Relaxed structures from a DFT study of the gas-phase ligand exchange HfCl4 + Al(N(CH3)2)3 → Hf(N(CH3)2)Cl3 + Al(N(CH3)2)2Cl

They can include metastable forms and fragments. Learned potentials proposed many of the starting structures.

A free molecule (2 C, 3 Cl, 6 H, 1 Hf and 1 N atoms, singlet), relaxed in ωB97X-D3(BJ):
13
pbc="F F F"
Hf 1.052 1.017 1.009
C -0.504 -1.604 0.144
H -0.056 -2.027 1.054
H -0.182 -2.216 -0.718
H -1.603 -1.685 0.23
N -0.096 -0.222 -0.019
C -0.638 0.435 -1.202
H -1.742 0.469 -1.176
H -0.286 1.483 -1.265
H -0.313 -0.069 -2.13
Cl 2.796 1.704 -0.406
Cl -0.26 2.872 1.605
Cl 1.832 -0.157 2.872

The products' complex (1 Al, 6 C, 4 Cl, 18 H, 1 Hf and 3 N atoms, singlet), relaxed in ωB97X-D3(BJ):
33
pbc="F F F"
Hf 2.452 0.007 0.947
Cl 3.13 -1.929 2.136
Cl 0.862 0.573 -2.679
Cl 2.881 1.462 2.77
Cl 4.047 0.431 -0.685
Al -0.066 0.148 -0.809
C -2.573 0.21 -2.13
H -3.158 -0.693 -2.395
H -1.884 0.42 -2.96
H -3.289 1.054 -2.063
N -1.847 0.028 -0.883
C -2.759 -0.249 0.208
H -3.353 -1.167 0.025
H -3.484 0.577 0.358
H -2.231 -0.391 1.161
C 1.532 -2.256 -0.978
H 0.75 -2.776 -1.559
H 2.133 -3.008 -0.442
H 2.175 -1.718 -1.686
N 0.919 -1.313 -0.018
C 0.072 -2.075 0.923
H -0.278 -1.436 1.747
H -0.815 -2.482 0.41
H 0.644 -2.902 1.369
C -0.205 1.583 1.616
H 0.253 2.264 2.348
H -1.155 2.017 1.262
H -0.437 0.644 2.14
N 0.717 1.348 0.486
C 1.159 2.654 -0.049
H 0.295 3.227 -0.426
H 1.655 3.24 0.74
H 1.857 2.509 -0.884

An intermediate (1 Al, 6 C, 4 Cl, 18 H, 1 Hf and 3 N atoms, singlet), relaxed in ωB97X-D3(BJ):
33
pbc="F F F"
Hf -2.401 0.98 -0.433
Cl -4.125 1.036 1.18
Cl -3.691 0.524 -2.359
Cl -2.036 -1.651 -0.004
Cl -1.94 3.27 -0.705
Al -0.048 -0.601 0.083
C -1.29 0.192 2.542
H -0.456 -0.085 3.211
H -1.886 0.972 3.041
H -1.933 -0.683 2.399
N -0.771 0.694 1.25
C 0.084 1.858 1.557
H -0.507 2.652 2.039
H 0.532 2.285 0.656
H 0.9 1.566 2.241
C 2.322 -1.974 -0.659
H 2.392 -3.075 -0.567
H 1.906 -1.752 -1.655
H 3.355 -1.574 -0.636
N 1.503 -1.39 0.385
C 2.024 -1.646 1.714
H 1.386 -1.182 2.482
H 3.044 -1.232 1.837
H 2.078 -2.729 1.939
C 0.503 1.348 -1.956
H 0.066 1.948 -2.77
H 0.738 2.033 -1.136
H 1.449 0.908 -2.318
N -0.434 0.286 -1.538
C -0.65 -0.58 -2.719
H -1.086 0.005 -3.544
H 0.308 -1.004 -3.066
H -1.337 -1.401 -2.49
